Relaxed surfaces of PrSnGe (Cmcm)

Miller indices refer to the conventional cell with roughly a = 4.4 Å, b = 17.0 Å, c = 4.2 Å. A slab's termination, or an adsorbate's site, needn't be the most stable one. Unless it was free, the lattice is the bulk crystal's, which may come from another functional.

A (150) slab (10 Ge, 10 Pr and 10 Sn atoms), relaxed in r2SCAN+rVV10:
30
Lattice="4.0761 0 0 0 13.9709 0 0 0 27.7448" pbc="T T F"
Ge 1.008 8.815 7.825
Sn 1.008 13.633 8.315
Pr 1.008 5.632 8.555
Pr 3.046 11.019 8.557
Sn 1.008 2.433 8.729
Ge 3.046 7.83 8.976
Sn 3.046 3.722 10.477
Ge 1.008 12.142 10.671
Pr 3.046 0.514 11.174
Pr 1.008 8.897 11.157
Sn 1.008 5.564 11.773
Ge 3.046 11.126 11.856
Ge 1.008 1.566 13.261
Sn 3.046 7.16 13.275
Pr 3.046 3.849 13.877
Pr 1.008 12.282 13.903
Ge 3.046 0.594 14.519
Sn 1.008 8.971 14.506
Ge 1.008 5.005 15.925
Sn 3.046 10.567 16.007
Pr 1.008 1.647 16.606
Pr 3.046 7.234 16.624
Ge 3.046 3.99 17.11
Sn 1.008 12.409 17.303
Ge 1.008 8.302 18.805
Sn 3.046 13.698 19.051
Pr 1.008 5.112 19.224
Pr 3.046 10.5 19.225
Sn 3.046 2.499 19.465
Ge 3.046 7.316 19.955

A (010) slab (4 Ge, 4 Pr and 4 Sn atoms), relaxed in r2SCAN+rVV10 with the first 4 atoms held:
12
Lattice="4.0761 0 0 0 4.3258 0 0 0 30.685" pbc="T T F"
Ge 1.019 2.163 13.123
Pr 3.057 0 14.06
Sn 3.057 2.163 16.625
Sn 1.019 0 16.878
Sn 3.057 0 7.416
Sn 1.019 2.163 8.073
Pr 1.019 0 10.619
Ge 3.057 2.163 11.528
Pr 1.019 2.163 19.415
Ge 3.057 0 20.349
Ge 1.019 0 22.002
Pr 3.057 2.163 22.669

A (041) slab (10 Ge, 10 Pr and 10 Sn atoms), relaxed in r2SCAN+rVV10:
30
Lattice="4.3258 0 0 2.1629 12.0289 0 0 0 31.8735" pbc="T T F"
Ge 4.326 5.456 8.9
Sn 4.327 0.89 9.554
Pr 2.165 3.378 9.556
Pr 2.164 7.138 10.269
Sn 2.164 10.309 10.421
Ge 4.327 5.067 11.349
Ge 4.326 2.564 11.747
Sn 4.326 9.171 12.086
Pr 2.163 0.422 12.477
Pr 2.163 4.35 13.44
Sn 2.162 7.753 13.666
Ge 4.326 2.222 14.265
Ge 2.163 11.721 14.641
Sn 4.326 6.272 15.155
Pr 4.326 9.672 15.481
Pr 2.162 1.552 16.392
Sn 2.163 4.952 16.719
Ge 2.163 11.533 17.233
Ge 2.163 9.002 17.609
Sn 4.326 3.472 18.207
Pr 4.326 6.874 18.433
Pr 4.326 10.802 19.396
Sn 2.162 2.053 19.788
Ge 2.163 8.66 20.126
Ge 2.161 6.158 20.525
Sn 4.325 0.915 21.453
Pr 4.325 4.086 21.604
Pr 4.324 7.846 22.318
Sn 2.162 10.335 22.32
Ge 2.163 5.768 22.973

A (170) slab (20 Ge, 20 Pr and 20 Sn atoms), relaxed in r2SCAN+rVV10 with the first 22 atoms held:
60
Lattice="8.1522 0 0 0 17.5346 0 0 0 26.5018" pbc="T T F"
Pr 1.019 10.332 11.893
Pr 5.095 10.332 11.893
Sn 3.057 5.176 12.144
Sn 7.133 5.176 12.144
Ge 3.057 12.672 12.176
Ge 7.133 12.672 12.176
Sn 1.019 7.171 13.017
Sn 5.095 7.171 13.017
Ge 1.019 17.209 12.986
Ge 5.095 17.209 12.986
Pr 3.057 2.014 13.268
Pr 7.133 2.014 13.268
Pr 1.019 14.067 14.075
Pr 5.095 14.067 14.075
Sn 3.057 8.911 14.326
Sn 7.133 8.911 14.326
Ge 3.057 16.407 14.358
Ge 7.133 16.407 14.358
Ge 1.019 3.409 15.168
Ge 5.095 3.409 15.168
Sn 1.019 10.906 15.199
Sn 5.095 10.906 15.199
Sn 1.019 0.03 8.347
Sn 5.095 0.034 8.35
Sn 1.019 14.681 8.409
Sn 5.095 14.685 8.408
Ge 1.019 9.703 8.626
Ge 5.095 9.705 8.63
Pr 3.056 12.026 8.941
Pr 7.134 12.026 8.941
Pr 1.019 6.652 9.854
Pr 5.095 6.652 9.853
Ge 3.056 8.927 9.946
Ge 7.134 8.927 9.946
Sn 3.056 1.279 10.134
Sn 7.135 1.279 10.134
Sn 1.019 3.409 10.591
Sn 5.095 3.41 10.595
Ge 1.019 13.419 10.865
Ge 5.095 13.418 10.863
Pr 3.057 15.784 11.089
Pr 7.133 15.784 11.089
Pr 3.057 5.761 15.4
Pr 7.133 5.761 15.4
Pr 1.019 0.293 16.18
Pr 5.095 0.292 16.182
Ge 3.057 2.607 16.593
Ge 7.133 2.607 16.593
Sn 3.057 12.48 16.72
Sn 7.133 12.48 16.72
Sn 3.056 15.279 16.866
Sn 7.134 15.279 16.866
Ge 1.019 7.166 17.353
Ge 5.095 7.166 17.354
Pr 3.057 9.399 17.476
Pr 7.133 9.399 17.476
Pr 1.019 4.198 18.238
Pr 5.095 4.198 18.239
Ge 3.057 6.403 18.705
Ge 7.134 6.403 18.705

A (010) slab (8 Ge, 8 Pr and 8 Sn atoms), relaxed in r2SCAN+rVV10:
24
Lattice="4.0761 0 0 0 8.6516 0 0 0 33.5028" pbc="T T F"
Sn 1.019 5.388 7.533
Sn 3.057 6.861 8.848
Pr 1.019 4.387 10.68
Pr 1.019 8.611 10.667
Ge 3.057 2.178 11.468
Ge 3.057 6.451 11.667
Ge 1.019 2.162 13.08
Ge 1.019 6.502 13.249
Pr 3.057 0.028 14.074
Pr 3.057 4.28 14.082
Sn 3.057 2.16 16.667
Sn 3.057 6.493 16.657
Sn 1.019 4.329 16.836
Sn 1.019 8.647 16.846
Pr 1.019 2.209 19.42
Pr 1.019 6.46 19.429
Ge 3.057 8.639 20.253
Ge 3.057 4.327 20.423
Ge 1.019 0.037 21.836
Ge 1.019 4.31 22.035
Pr 3.057 2.101 22.823
Pr 3.057 6.529 22.835
Sn 1.019 8.279 24.654
Sn 3.057 1.1 25.97

A (111) slab with N added as an adsorbate (6 Ge, 1 N, 6 Pr and 6 Sn atoms), relaxed in RPBE with the first 11 atoms held:
19
Lattice="6.0757 0 0 -1.6148 9.0017 0 0 0 24.5675" pbc="T T F"
Sn 5.59 2.517 7.118
Ge 4.126 8.805 7.353
Pr 2.596 1.018 7.788
Pr -0.508 6.381 8.547
Ge 2.478 7.372 8.671
Sn 1.156 3.549 9.559
Sn 4.103 3.52 9.553
Ge 1.101 8.705 10.504
Pr 5.744 0.551 10.579
Pr 2.713 5.898 11.489
Ge -0.334 6.746 11.564
Sn 1.156 2.869 12.476
Sn 4.339 2.856 12.491
Ge 4.284 8.029 13.261
Pr 2.788 0.008 13.652
Pr -0.176 5.588 14.474
Sn 2.76 3.654 14.819
N 1.319 7.209 15.139
Ge 3.063 6.589 15.177

A (111) slab with N added as an adsorbate (6 Ge, 1 N, 6 Pr and 6 Sn atoms), relaxed in RPBE with the first 11 atoms held:
19
Lattice="6.0757 0 0 -1.6148 9.0017 0 0 0 24.5675" pbc="T T F"
Sn 5.59 2.517 7.118
Ge 4.126 8.805 7.353
Pr 2.596 1.018 7.788
Pr -0.508 6.381 8.547
Ge 2.478 7.372 8.671
Sn 1.156 3.549 9.559
Sn 4.103 3.52 9.553
Ge 1.101 8.705 10.504
Pr 5.744 0.551 10.579
Pr 2.713 5.898 11.489
Ge -0.334 6.746 11.564
Sn 1.083 2.805 12.478
Sn 4.231 2.947 12.537
Ge 4.496 8.251 13.331
Pr 1.444 8.795 13.596
N 3.123 6.886 13.747
Pr -0.787 5.486 14.401
Sn 2.497 3.349 15.022
Ge 2.402 6.157 15.44

A (111) slab (6 Ge, 6 Pr and 6 Sn atoms), relaxed in RPBE with the first 11 atoms held:
18
Lattice="6.0757 0 0 -1.6148 9.0017 0 0 0 24.5675" pbc="T T F"
Sn 5.59 2.517 7.118
Ge 4.126 8.805 7.353
Pr 2.596 1.018 7.788
Pr -0.508 6.381 8.547
Ge 2.478 7.372 8.671
Sn 1.156 3.549 9.559
Sn 4.103 3.52 9.553
Ge 1.101 8.705 10.504
Pr 5.744 0.551 10.579
Pr 2.713 5.898 11.489
Ge -0.334 6.746 11.564
Sn 1.223 2.903 12.495
Sn 4.352 2.947 12.498
Ge 4.358 8.076 13.389
Pr 2.892 0.066 13.517
Pr -0.222 5.434 14.282
Ge 2.728 6.645 14.733
Sn 2.852 3.928 14.939
